Relaxed structures from a DFT study of RuCp2 adsorbed on fluorinated monoclinic HfO2(-111), with 18.3 F per nm²

They can include metastable forms and reference structures, such as a clean host or a free molecule. Learned potentials proposed many of the starting structures, and made any amorphous part.

A slab (C10F48H10Hf36O48Ru), relaxed in r2SCAN+rVV10 with the first 48 atoms held:
153
Lattice="11.8704 0 0 -4.9449 11.0328 0 0 0 32" pbc="T T F"
F 9.338 1.95 5.002
F 3.736 5.632 5
F -1.868 9.308 5
F 0.893 5.012 5.549
F 6.496 1.331 5.55
F 7.156 8.689 5.55
F 2.478 2.905 5.79
F 8.741 6.584 5.793
F 3.136 10.257 5.793
F -0.059 2.375 5.91
F 6.208 6.051 5.912
F 0.603 9.726 5.913
F 7.902 3.656 6.112
F 2.297 7.333 6.113
F -3.308 11.009 6.113
F 10.588 0.273 6.436
F 4.982 3.952 6.436
F -0.624 7.63 6.437
O 4.238 0.622 6.831
Hf 9.644 2.478 6.787
O -1.368 4.301 6.831
Hf 4.039 6.155 6.787
O 4.898 7.978 6.832
Hf -1.566 9.832 6.787
Hf 6.326 0.195 7.047
Hf 0.721 3.875 7.045
Hf 6.986 7.552 7.046
Hf 3.796 2.488 7.232
Hf -1.809 6.166 7.234
Hf 4.457 9.844 7.234
F 8.348 0.873 7.5
F 2.743 4.551 7.499
F -2.862 8.229 7.502
Hf 0.484 0.349 7.714
Hf 6.749 4.027 7.713
Hf 1.143 7.705 7.713
F 1.806 2.053 7.871
O 5.873 2.157 7.941
F 8.072 5.729 7.873
O 0.267 5.835 7.941
F 2.467 9.407 7.875
O 6.533 9.512 7.942
O -0.677 2.062 8.205
O 5.588 5.74 8.205
O -0.017 9.419 8.206
O 8.494 3.226 8.455
O 2.889 6.904 8.455
O -2.716 10.583 8.455
O 3.811 2.912 9.175
O -1.793 6.588 9.172
O 4.473 10.272 9.17
O 6.599 0.205 9.479
O 1 3.881 9.487
O 7.261 7.556 9.477
O 0.211 0.252 9.816
O 6.476 3.929 9.816
O 0.872 7.603 9.816
Hf 5.502 1.974 10.094
Hf -0.102 5.65 10.091
Hf 6.163 9.327 10.088
O 4.211 0.419 10.274
Hf -0.29 2.312 10.3
O -1.393 4.097 10.27
Hf 5.973 5.989 10.296
O 4.868 7.775 10.259
Hf 0.366 9.666 10.294
O 9.634 1.686 10.538
Hf 8.53 3.471 10.514
O 4.026 5.361 10.538
Hf 2.927 7.148 10.51
O -1.582 9.038 10.527
Hf -2.682 10.824 10.512
Hf 8.344 0.133 10.712
Hf 2.742 3.802 10.726
Hf -2.867 7.487 10.714
O 1.763 1.846 10.992
O 8.028 5.529 10.986
O 2.419 9.209 10.979
O 7.246 1.905 11.331
O 1.642 5.577 11.345
O -3.97 9.257 11.33
O -1.171 6.546 11.637
O 5.088 10.215 11.635
O 4.43 2.858 11.657
O 6.011 6.255 12.346
O 0.388 9.89 12.348
O -0.256 2.556 12.355
O 2.642 0.03 12.604
O 8.916 3.728 12.608
O 3.313 7.416 12.602
O 3.026 10.976 12.849
F 0.162 0.05 12.937
O 2.364 3.606 12.867
F 6.433 3.75 12.911
O -3.237 7.304 12.855
F 0.835 7.402 12.946
Hf 1.49 1.748 13.091
Hf 7.757 5.441 13.082
Hf 2.15 9.118 13.077
F 5.507 1.19 13.301
F -0.119 4.904 13.314
F 6.153 8.58 13.318
Hf 4.459 3.284 13.597
Hf -1.164 6.968 13.578
Hf 5.097 10.638 13.574
Hf 1.919 5.575 13.726
Hf 7.527 1.902 13.76
Hf -3.692 9.263 13.755
O 4.004 5.159 13.904
O 9.62 1.477 13.955
Hf -1.407 3.305 14.039
Hf 4.856 6.982 14.03
O -1.607 8.836 13.976
Hf -0.75 10.655 14.028
F 3.275 1.797 14.363
F -2.36 5.512 14.38
F 3.9 9.182 14.379
F 0.343 2.124 14.698
F 6.597 5.801 14.685
F 1.005 9.487 14.687
F 8.345 3.38 14.914
F 2.723 7.038 14.908
F -2.919 10.761 14.901
F 5.868 2.821 14.957
F 0.146 6.566 15.024
F 6.42 10.229 15.018
F 7.397 0.734 15.247
F 1.709 4.45 15.229
F 8.012 8.119 15.252
F 4.483 0.098 15.834
F -1.089 3.83 15.825
F 5.182 7.529 15.811
H 3.555 5.473 16.756
H 2.827 2.877 16.99
C 4.194 4.661 17.068
C 3.805 3.283 17.201
C 5.554 4.779 17.498
H 6.132 5.69 17.508
C 4.925 2.562 17.724
H 4.958 1.502 17.916
C 6.001 3.483 17.899
H 6.988 3.241 18.261
Ru 4.326 4.086 19.156
H 2.41 6.105 20.043
H 1.711 3.517 20.325
C 3.043 5.315 20.416
C 2.672 3.943 20.566
C 4.397 5.455 20.846
H 4.968 6.371 20.856
C 3.797 3.236 21.089
H 3.835 2.182 21.316
C 4.865 4.17 21.261
H 5.849 3.946 21.642

A slab (C10F48H10Hf36O48Ru), relaxed in r2SCAN+rVV10 with the first 48 atoms held:
153
Lattice="11.8704 0 0 -4.9449 11.0328 0 0 0 32" pbc="T T F"
F 9.338 1.95 5.002
F 3.736 5.632 5
F -1.868 9.308 5
F 0.893 5.012 5.549
F 6.496 1.331 5.55
F 7.156 8.689 5.55
F 2.478 2.905 5.79
F 8.741 6.584 5.793
F 3.136 10.257 5.793
F -0.059 2.375 5.91
F 6.208 6.051 5.912
F 0.603 9.726 5.913
F 7.902 3.656 6.112
F 2.297 7.333 6.113
F -3.308 11.009 6.113
F 10.588 0.273 6.436
F 4.982 3.952 6.436
F -0.624 7.63 6.437
O 4.238 0.622 6.831
Hf 9.644 2.478 6.787
O -1.368 4.301 6.831
Hf 4.039 6.155 6.787
O 4.898 7.978 6.832
Hf -1.566 9.832 6.787
Hf 6.326 0.195 7.047
Hf 0.721 3.875 7.045
Hf 6.986 7.552 7.046
Hf 3.796 2.488 7.232
Hf -1.809 6.166 7.234
Hf 4.457 9.844 7.234
F 8.348 0.873 7.5
F 2.743 4.551 7.499
F -2.862 8.229 7.502
Hf 0.484 0.349 7.714
Hf 6.749 4.027 7.713
Hf 1.143 7.705 7.713
F 1.806 2.053 7.871
O 5.873 2.157 7.941
F 8.072 5.729 7.873
O 0.267 5.835 7.941
F 2.467 9.407 7.875
O 6.533 9.512 7.942
O -0.677 2.062 8.205
O 5.588 5.74 8.205
O -0.017 9.419 8.206
O 8.494 3.226 8.455
O 2.889 6.904 8.455
O -2.716 10.583 8.455
O 3.804 2.906 9.175
O -1.806 6.588 9.196
O 4.469 10.256 9.168
O 6.622 0.205 9.484
O 0.992 3.902 9.513
O 7.247 7.499 9.476
O 0.199 0.271 9.802
O 6.47 3.919 9.814
O 0.891 7.61 9.808
Hf 5.485 1.971 10.107
Hf -0.134 5.684 10.131
Hf 6.207 9.304 10.065
O 4.222 0.405 10.266
Hf -0.3 2.324 10.286
O -1.414 4.11 10.299
Hf 5.981 5.986 10.293
O 4.87 7.773 10.299
Hf 0.373 9.661 10.264
O 9.612 1.684 10.518
Hf 8.52 3.471 10.507
O 4.02 5.357 10.524
Hf 2.939 7.141 10.487
Hf -2.692 10.797 10.527
O -1.546 9.041 10.556
Hf 8.37 0.112 10.69
Hf 2.754 3.791 10.722
Hf -2.852 7.493 10.819
O 1.727 1.856 10.975
O 7.993 5.492 11.021
O 2.447 9.193 10.994
O -3.943 9.261 11.154
O 7.226 1.891 11.365
O 1.65 5.606 11.385
O 5.184 10.236 11.636
O 4.434 2.837 11.658
O -1.069 6.615 11.691
O 0.426 9.884 12.331
O -0.326 2.54 12.353
O 5.98 6.279 12.378
O 2.687 0.169 12.633
O 8.851 3.644 12.634
O 3.282 7.367 12.64
O 3.097 10.95 12.84
O 2.342 3.608 12.862
O 8.662 7.139 12.891
Hf 1.415 1.743 13.045
Hf 7.726 5.424 13.115
Hf 2.151 9.116 13.076
F 6.366 3.665 13.215
F 0.854 7.379 13.33
F 0.197 0.071 13.506
F 5.493 1.308 13.511
F -0.078 4.933 13.508
Hf 7.64 1.897 13.609
Hf 2.037 5.579 13.627
F 6.098 8.648 13.61
Hf 5.151 10.582 13.559
Hf 4.334 3.198 13.674
Hf -1.275 7.007 13.719
O 4.067 5.147 13.811
Hf -0.781 10.559 13.897
O 9.677 1.46 13.965
Hf 4.876 6.998 14.004
Hf -1.426 3.333 14.108
O -1.567 8.849 14.13
F -2.399 5.359 14.433
F 3.843 9.157 14.387
F 3.006 1.822 14.492
F 0.403 2.35 14.723
F 1.115 9.672 14.698
F 6.566 5.937 14.758
F 8.234 3.341 14.925
F 2.932 6.94 15.006
F 7.322 0.933 15.229
F 1.806 4.61 15.265
F 5.145 3.11 15.428
F -0.384 6.648 15.412
F 5.69 10.307 15.638
H 1.588 0.297 15.713
F -0.846 11.01 15.774
F -1.302 3.506 16.006
F 5.343 7.775 15.954
F 7.985 7.867 16.267
C 1.311 0.01 16.71
Hf 6.653 9.045 16.902
H 2.63 3.445 17.012
H -0.519 1.271 17.103
H -2.062 9.525 17.23
H 4.649 1.716 17.435
C 0.193 0.544 17.468
C -2.924 10.094 17.54
C 2.862 2.951 17.945
C 3.934 2.038 18.177
Ru 2.033 1.005 18.464
F 5.835 8.392 18.478
C -3.634 10.002 18.794
C -4.753 10.92 18.753
C 2.112 3.07 19.152
H 1.227 3.673 19.283
H 11.323 0.011 19.528
C 3.845 1.593 19.528
H -3.396 9.339 19.61
H 4.503 0.882 20.003
C 2.717 2.228 20.134
H 2.38 2.092 21.15

A slab (C10F48H10Hf36O48Ru), relaxed in r2SCAN+rVV10 with the first 48 atoms held:
153
Lattice="11.8704 0 0 -4.9449 11.0328 0 0 0 32" pbc="T T F"
F 9.338 1.95 5.002
F 3.736 5.632 5
F -1.868 9.308 5
F 0.893 5.012 5.549
F 6.496 1.331 5.55
F 7.156 8.689 5.55
F 2.478 2.905 5.79
F 8.741 6.584 5.793
F 3.136 10.257 5.793
F -0.059 2.375 5.91
F 6.208 6.051 5.912
F 0.603 9.726 5.913
F 7.902 3.656 6.112
F 2.297 7.333 6.113
F -3.308 11.009 6.113
F 10.588 0.273 6.436
F 4.982 3.952 6.436
F -0.624 7.63 6.437
O 4.238 0.622 6.831
Hf 9.644 2.478 6.787
O -1.368 4.301 6.831
Hf 4.039 6.155 6.787
O 4.898 7.978 6.832
Hf -1.566 9.832 6.787
Hf 6.326 0.195 7.047
Hf 0.721 3.875 7.045
Hf 6.986 7.552 7.046
Hf 3.796 2.488 7.232
Hf -1.809 6.166 7.234
Hf 4.457 9.844 7.234
F 8.348 0.873 7.5
F 2.743 4.551 7.499
F -2.862 8.229 7.502
Hf 0.484 0.349 7.714
Hf 6.749 4.027 7.713
Hf 1.143 7.705 7.713
F 1.806 2.053 7.871
O 5.873 2.157 7.941
F 8.072 5.729 7.873
O 0.267 5.835 7.941
F 2.467 9.407 7.875
O 6.533 9.512 7.942
O -0.677 2.062 8.205
O 5.588 5.74 8.205
O -0.017 9.419 8.206
O 8.494 3.226 8.455
O 2.889 6.904 8.455
O -2.716 10.583 8.455
O 3.811 2.909 9.174
O -1.796 6.589 9.177
O 4.474 10.271 9.169
O 6.602 0.198 9.477
O 1 3.887 9.492
O 7.264 7.561 9.49
O 0.21 0.251 9.817
O 6.475 3.929 9.816
O 0.875 7.602 9.817
Hf 5.509 1.969 10.09
Hf -0.119 5.66 10.11
Hf 6.169 9.328 10.09
O 4.215 0.418 10.271
Hf -0.288 2.319 10.308
O -1.399 4.098 10.265
Hf 5.975 5.991 10.299
O 4.865 7.776 10.26
Hf 0.364 9.663 10.29
Hf 8.53 3.469 10.516
O 4.02 5.358 10.537
Hf 2.931 7.148 10.5
O -1.586 9.044 10.516
Hf -2.683 10.83 10.512
O 9.64 1.683 10.551
Hf 8.347 0.129 10.711
Hf 2.743 3.789 10.715
Hf -2.852 7.486 10.735
O 1.755 1.852 10.992
O 8.027 5.527 10.983
O 2.422 9.203 10.986
O 7.249 1.898 11.325
O -3.967 9.264 11.348
O 1.636 5.578 11.36
O 4.436 2.847 11.648
O 5.082 10.207 11.632
O -1.156 6.559 11.661
O 6.001 6.261 12.342
O 0.375 9.847 12.346
O -0.231 2.626 12.363
O 2.652 0.061 12.585
O 8.903 3.721 12.609
O 3.275 7.374 12.608
O 3.02 10.967 12.85
F 0.136 0.083 12.915
O 2.39 3.597 12.868
F 6.434 3.744 12.904
O -3.259 7.302 12.866
Hf 1.487 1.749 13.108
Hf 7.743 5.439 13.071
F 0.819 7.365 13.143
Hf 2.132 9.108 13.078
F 5.521 1.175 13.291
F 6.134 8.58 13.313
F -0.116 4.996 13.439
Hf 4.479 3.267 13.589
Hf 2.009 5.574 13.619
Hf 5.078 10.643 13.568
Hf -1.223 6.991 13.661
Hf -3.719 9.288 13.74
Hf 7.547 1.903 13.752
O 9.641 1.493 13.918
O 4.051 5.147 13.882
O -1.66 8.893 13.945
Hf -0.759 10.671 14.024
Hf -1.403 3.336 14.056
Hf 4.861 6.991 14.058
F 3.292 1.795 14.366
F -2.415 5.479 14.381
F 3.895 9.161 14.365
F 0.349 2.163 14.709
F 6.592 5.812 14.685
F 1.017 9.559 14.687
F -3 10.846 14.847
F 8.349 3.36 14.925
F 2.749 7.008 14.912
F 5.885 2.8 14.95
F 6.399 10.236 15.007
F 7.444 0.736 15.244
F 1.66 4.594 15.201
F 8.003 8.147 15.244
F -0.253 6.793 15.303
F 5.199 7.544 15.831
F 4.39 0.04 15.857
F -1.124 3.801 15.861
H 3.562 5.512 16.706
H 2.729 2.948 16.889
C 4.165 4.674 17.017
C 3.72 3.31 17.122
C 5.518 4.734 17.484
H 6.13 5.62 17.522
C 4.797 2.54 17.667
H 4.784 1.478 17.85
C 5.904 3.417 17.88
H 6.871 3.131 18.265
Ru 4.22 4.07 19.099
H 2.594 6.32 20.011
H 1.488 3.864 20.106
C 2.488 4.121 20.419
C 3.075 5.422 20.368
C 4.409 5.325 20.869
C 3.458 3.219 20.952
H 5.113 6.136 20.959
H 3.32 2.162 21.117
C 4.646 3.962 21.229
H 5.561 3.566 21.641

A slab (C10F48H10Hf36O48Ru), relaxed in r2SCAN+rVV10 with the first 48 atoms held:
153
Lattice="11.8704 0 0 -4.9449 11.0328 0 0 0 32" pbc="T T F"
F 9.338 1.95 5.002
F 3.736 5.632 5
F -1.868 9.308 5
F 0.893 5.012 5.549
F 6.496 1.331 5.55
F 7.156 8.689 5.55
F 2.478 2.905 5.79
F 8.741 6.584 5.793
F 3.136 10.257 5.793
F -0.059 2.375 5.91
F 6.208 6.051 5.912
F 0.603 9.726 5.913
F 7.902 3.656 6.112
F 2.297 7.333 6.113
F -3.308 11.009 6.113
F 10.588 0.273 6.436
F 4.982 3.952 6.436
F -0.624 7.63 6.437
O 4.238 0.622 6.831
Hf 9.644 2.478 6.787
O -1.368 4.301 6.831
Hf 4.039 6.155 6.787
O 4.898 7.978 6.832
Hf -1.566 9.832 6.787
Hf 6.326 0.195 7.047
Hf 0.721 3.875 7.045
Hf 6.986 7.552 7.046
Hf 3.796 2.488 7.232
Hf -1.809 6.166 7.234
Hf 4.457 9.844 7.234
F 8.348 0.873 7.5
F 2.743 4.551 7.499
F -2.862 8.229 7.502
Hf 0.484 0.349 7.714
Hf 6.749 4.027 7.713
Hf 1.143 7.705 7.713
F 1.806 2.053 7.871
O 5.873 2.157 7.941
F 8.072 5.729 7.873
O 0.267 5.835 7.941
F 2.467 9.407 7.875
O 6.533 9.512 7.942
O -0.677 2.062 8.205
O 5.588 5.74 8.205
O -0.017 9.419 8.206
O 8.494 3.226 8.455
O 2.889 6.904 8.455
O -2.716 10.583 8.455
O 3.811 2.911 9.17
O -1.794 6.593 9.17
O 4.472 10.266 9.177
O 6.605 0.203 9.487
O 0.995 3.878 9.475
O 7.259 7.56 9.479
O 0.211 0.251 9.817
O 6.477 3.926 9.816
O 0.87 7.606 9.814
Hf 5.503 1.973 10.09
Hf -0.102 5.649 10.087
Hf 6.163 9.328 10.095
O 4.211 0.42 10.271
Hf -0.294 2.311 10.296
O -1.396 4.096 10.258
Hf 5.971 5.989 10.295
O 4.87 7.775 10.276
Hf 0.37 9.666 10.3
O 9.63 1.684 10.537
Hf 8.531 3.472 10.511
O 4.024 5.361 10.529
Hf 2.922 7.146 10.512
O -1.577 9.04 10.538
Hf -2.68 10.826 10.514
Hf 8.347 0.126 10.725
Hf 2.737 3.809 10.712
Hf -2.867 7.486 10.713
O 1.76 1.852 10.987
O 8.021 5.532 10.981
O 2.422 9.2 10.991
O 7.247 1.902 11.345
O 1.635 5.579 11.329
O -3.964 9.259 11.335
O 4.43 2.872 11.633
O -1.176 6.536 11.635
O 5.094 10.217 11.657
O -0.261 2.568 12.351
O 5.995 6.218 12.351
O 0.403 9.912 12.355
O 2.647 0.05 12.61
O 8.927 3.745 12.596
O 3.3 7.385 12.608
O -3.239 7.295 12.849
F 0.166 0.065 12.927
O 2.365 3.625 12.854
F 6.436 3.726 12.94
F 0.824 7.402 12.935
O 3.028 10.96 12.856
Hf 1.489 1.763 13.082
Hf 7.755 5.436 13.082
Hf 2.149 9.106 13.092
F 5.471 1.228 13.298
F -0.113 4.897 13.32
F 6.164 8.553 13.306
Hf 4.439 3.286 13.573
Hf -1.166 6.958 13.573
Hf 5.112 10.638 13.598
Hf 7.514 1.894 13.732
Hf 1.914 5.583 13.758
Hf -3.683 9.255 13.754
O 9.6 1.479 13.923
O -1.593 8.83 13.948
Hf -1.418 3.301 14.031
O 4 5.154 13.975
Hf 4.855 6.975 14.028
Hf -0.747 10.657 14.04
F 3.24 1.834 14.383
F -2.362 5.506 14.384
F 3.926 9.155 14.362
F 0.329 2.114 14.691
F 6.605 5.802 14.69
F 0.987 9.457 14.695
F 8.311 3.375 14.891
F 2.701 7.069 14.911
F -2.867 10.729 14.916
F 5.755 2.876 15.017
F 0.162 6.549 15.016
F 6.516 10.18 14.979
F 7.272 0.73 15.186
F 8.054 8.089 15.243
F 1.747 4.435 15.252
F 4.517 0.15 15.826
F -1.091 3.836 15.815
F 5.17 7.486 15.824
H 11.007 1.066 16.748
H 5.034 9.588 16.927
C 10.019 0.802 17.098
C 4.532 10.506 17.191
C 9.041 1.713 17.612
H 9.151 2.784 17.671
C 3.226 10.608 17.766
C 7.905 0.953 18.023
H 2.554 9.785 17.956
H 6.991 1.353 18.434
Ru 9.64 0.331 19.184
H 0.522 0.834 20.026
H 6.553 9.325 20.145
C 11.434 0.516 20.406
C 6.015 10.203 20.47
C 10.416 1.368 20.934
H 10.471 2.442 21.023
C 4.704 10.222 21.037
H 4.079 9.361 21.219
C 9.312 0.548 21.323
H 8.389 0.893 21.761
